Relaxed structures: P-3m1 Ta2C(0001) on Fm-3m Be2C(111)

1 cell of Ta2C(0001) on 1 of Be2C(111), with [1-210] along [10-1]; the film is strained by −1.4% and −1.4% in the plane and +1.1% along its normal. The learned potential PET-MAD placed the film on the substrate, for up to three pairs of terminations. DFT then relaxed up to 6 Å on each side of the interface, with the rest of the substrate held and the rest of the film rigid, and the same atoms of each slab alone.

The strained slab of P-3m1 Ta2C(0001) alone (3 C and 6 Ta atoms), relaxed in r2SCAN+rVV10:
9
Lattice="3.0583 0 0 -1.5291 2.6486 0 0 0 25.6" pbc="T T F"
Ta 3.037 0.013 6.57
C -0.027 1.782 7.812
Ta 1.495 0.904 9.065
Ta 3.053 0.004 11.528
C -0.005 1.77 12.8
Ta 1.524 0.887 14.071
Ta 3.052 0.01 16.497
C -0.007 1.776 17.771
Ta 1.52 0.89 19.058
